Relaxed surfaces of VCrP (Pnma)

Miller indices refer to the conventional cell with roughly a = 6.0 Å, b = 3.3 Å, c = 7.3 Å. A slab's termination, or an adsorbate's site, needn't be the most stable one. Unless it was free, the lattice is the bulk crystal's, which may come from another functional.

A (210) slab (40 Cr, 40 P and 40 V atoms), relaxed in r2SCAN+rVV10 with the first 40 atoms held:
120
Lattice="7.1875 0 0 0.1461 18.1251 0 0 0 24.7288" pbc="T T F"
V 6.051 2.487 10.501
V 4.956 7.03 10.515
V 6.124 11.55 10.501
V 5.029 16.093 10.515
P 4.652 0.409 10.716
P 6.323 4.933 10.708
P 4.726 9.471 10.716
P 6.396 13.996 10.708
P 2.754 3.591 11.768
P 1.157 8.129 11.776
P 2.827 12.654 11.768
P 1.23 17.192 11.776
V 1.356 1.513 11.983
V 2.524 6.032 11.97
V 1.429 10.575 11.983
V 2.597 15.095 11.97
Cr 0.541 4.041 12.286
Cr 3.347 8.562 12.274
Cr 0.614 13.104 12.286
Cr 3.42 17.625 12.274
Cr 6.938 6.444 12.443
Cr 7.012 15.507 12.443
Cr 4.133 1.924 12.455
Cr 4.206 10.986 12.455
V 6.124 8.973 12.745
V 6.197 18.036 12.745
V 4.956 4.454 12.759
V 5.029 13.516 12.759
P 6.323 2.357 12.953
P 4.726 6.895 12.96
P 6.396 11.419 12.953
P 4.799 15.957 12.96
P 2.754 1.015 14.013
P 1.157 5.553 14.02
P 2.827 10.077 14.013
P 1.23 14.615 14.02
V 2.524 3.456 14.214
V 1.429 7.999 14.228
V 2.597 12.518 14.214
V 1.502 17.061 14.228
P 1.02 4.189 7.192
P 2.803 8.698 7.201
P 1.093 13.252 7.192
P 2.876 17.761 7.201
V 2.442 2.012 7.699
V 1.461 6.519 7.723
V 2.515 11.074 7.699
V 1.534 15.581 7.723
Cr 0.484 0.06 7.768
Cr 6.971 2.342 7.793
Cr 0.557 9.123 7.768
Cr 7.044 11.405 7.793
Cr 4.088 6.875 7.877
Cr 4.161 15.937 7.877
Cr 3.224 4.434 7.975
Cr 3.297 13.497 7.975
P 4.791 2.787 8.173
P 4.864 11.85 8.173
P 6.308 7.372 8.253
P 6.381 16.435 8.253
V 4.817 0.366 8.368
V 6.115 4.937 8.367
V 4.89 9.429 8.368
V 6.188 14 8.367
P 1.036 1.591 9.59
P 2.775 6.174 9.637
P 1.109 10.653 9.59
P 2.848 15.236 9.637
V 1.341 4.043 9.78
V 2.558 8.614 9.759
V 1.414 13.105 9.78
V 2.631 17.676 9.759
Cr 3.296 2.196 9.938
Cr 3.369 11.258 9.938
Cr 0.534 6.633 10.026
Cr 0.607 15.696 10.026
Cr 4.152 4.43 10.111
Cr 4.225 13.493 10.111
Cr 6.919 8.926 10.158
Cr 6.992 17.989 10.158
Cr 0.561 1.56 14.571
Cr 3.328 6.056 14.617
Cr 0.634 10.622 14.571
Cr 3.401 15.118 14.617
Cr 6.945 3.853 14.703
Cr 7.018 12.915 14.703
Cr 4.183 8.29 14.791
Cr 4.257 17.353 14.791
V 6.139 6.443 14.949
V 6.212 15.506 14.949
V 4.921 1.872 14.97
V 4.994 10.935 14.97
P 4.705 4.312 15.092
P 6.443 8.895 15.139
P 4.778 13.375 15.092
P 6.516 17.957 15.139
V 2.59 1.057 16.361
V 1.365 5.549 16.362
V 2.663 10.12 16.361
V 1.438 14.611 16.362
P 1.172 3.114 16.476
P 1.245 12.176 16.476
P 2.689 7.699 16.555
P 2.762 16.761 16.555
Cr 4.256 6.052 16.754
Cr 4.329 15.114 16.754
Cr 3.392 3.611 16.851
Cr 0.508 8.144 16.936
Cr 3.465 12.674 16.851
Cr 0.581 17.206 16.936
Cr 6.923 1.363 16.96
V 6.019 3.967 17.006
V 5.038 8.474 17.03
Cr 6.996 10.425 16.96
V 6.092 13.03 17.006
V 5.111 17.537 17.03
P 4.677 1.788 17.528
P 6.46 6.297 17.536
P 4.75 10.85 17.528
P 6.533 15.359 17.536

A (012) slab (40 Cr, 40 P and 40 V atoms, net moment 3.8 μB), relaxed in r2SCAN+rVV10 with the first 44 atoms held:
120
Lattice="9.9175 0 0 0.1059 11.9053 0 0 0 27.62" pbc="T T F"
V 3.872 3.196 11.571
V 3.925 9.149 11.571
Cr 6.44 2.094 11.664
Cr 6.493 8.046 11.664
Cr 2.105 5.091 12.232
Cr 2.158 11.043 12.232
V 4.666 0.209 12.351
V 4.719 6.161 12.351
P 9.827 4.49 12.507
P 9.88 10.442 12.507
P 2.498 1.442 12.637
P 2.551 7.395 12.637
V 7.659 5.723 12.793
V 7.712 11.676 12.793
Cr 0.302 0.841 12.912
Cr 0.355 6.794 12.912
Cr 5.885 3.838 13.48
Cr 5.938 9.791 13.48
V 8.452 2.736 13.572
V 8.505 8.688 13.572
P 3.709 4.418 13.763
P 3.762 10.37 13.763
P 6.262 1.535 13.857
P 6.315 7.488 13.857
V 1.518 3.217 14.047
V 1.571 9.17 14.047
Cr 4.085 2.115 14.14
Cr 4.138 8.067 14.14
Cr 9.668 5.112 14.708
Cr 9.721 11.064 14.708
V 2.312 0.23 14.827
V 2.365 6.182 14.827
P 7.472 4.51 14.983
P 7.525 10.463 14.983
P 0.144 1.463 15.113
P 0.197 7.416 15.113
V 5.305 5.744 15.269
V 5.357 11.697 15.269
Cr 7.865 0.862 15.388
Cr 7.918 6.815 15.388
V 6.098 2.757 16.049
Cr 3.531 3.859 15.956
V 6.151 8.709 16.049
Cr 3.584 9.812 15.956
Cr 6.679 11.031 7.292
P 4.421 10.246 7.458
P 7.157 1.394 7.654
Cr 4.815 0.833 7.867
P 8.258 9.511 8.037
V 2.385 11.442 8.052
V 9.244 11.747 8.062
Cr 0.562 3.832 8.446
P 1.017 1.463 8.571
Cr 0.592 9.626 8.64
P 8.272 4.725 8.714
Cr 8.746 7.328 8.716
V 3.143 2.604 8.888
P 1.207 7.387 8.912
V 3.256 8.711 8.907
Cr 8.769 2.193 9.132
V 6.066 9.171 9.149
V 6.21 3.102 9.199
Cr 4.482 4.995 9.65
Cr 4.527 11.039 9.737
V 6.961 0.189 9.905
P 2.235 4.509 9.977
P 4.885 7.305 10.02
V 6.986 6.15 10.123
P 2.283 10.437 10.116
P 4.847 1.396 10.195
Cr 2.606 0.874 10.412
V 0.133 5.703 10.417
V 0.214 11.824 10.366
Cr 2.723 6.718 10.475
Cr 8.395 9.79 10.563
Cr 8.284 3.809 10.921
V 0.915 2.712 11.073
V 0.917 8.676 11.069
P 6.064 4.371 11.316
P 8.679 7.497 11.324
P 6.173 10.342 11.304
P 8.603 1.535 11.376
P 1.367 4.418 16.244
P 3.907 1.582 16.304
P 3.904 7.516 16.316
P 1.397 10.361 16.296
V 9.055 3.24 16.547
V 9.159 9.182 16.551
Cr 1.687 2.143 16.699
Cr 1.681 8.068 17.057
Cr 7.354 11.14 17.145
V 9.838 0.25 17.203
Cr 7.364 5.079 17.208
V 9.862 6.034 17.254
P 5.123 4.557 17.425
P 7.793 7.421 17.504
V 3.091 11.708 17.497
P 7.736 1.444 17.643
P 5.191 10.553 17.6
V 3.01 5.763 17.715
Cr 5.549 6.819 17.883
Cr 5.488 0.958 17.97
V 3.761 2.851 18.421
Cr 1.201 3.76 18.487
V 4.01 8.687 18.471
V 6.828 3.349 18.732
V 6.821 9.147 18.713
P 8.87 10.471 18.708
P 1.698 1.228 18.906
Cr 1.33 10.53 18.904
P 8.953 4.49 19.049
Cr 9.484 8.232 18.98
Cr 9.408 2.12 19.174
V 0.832 6.111 19.558
V 7.691 6.416 19.567
P 1.818 8.347 19.583
Cr 5.155 5.12 19.753
P 2.813 4.558 19.966
P 5.656 7.612 20.162
Cr 3.398 6.827 20.328
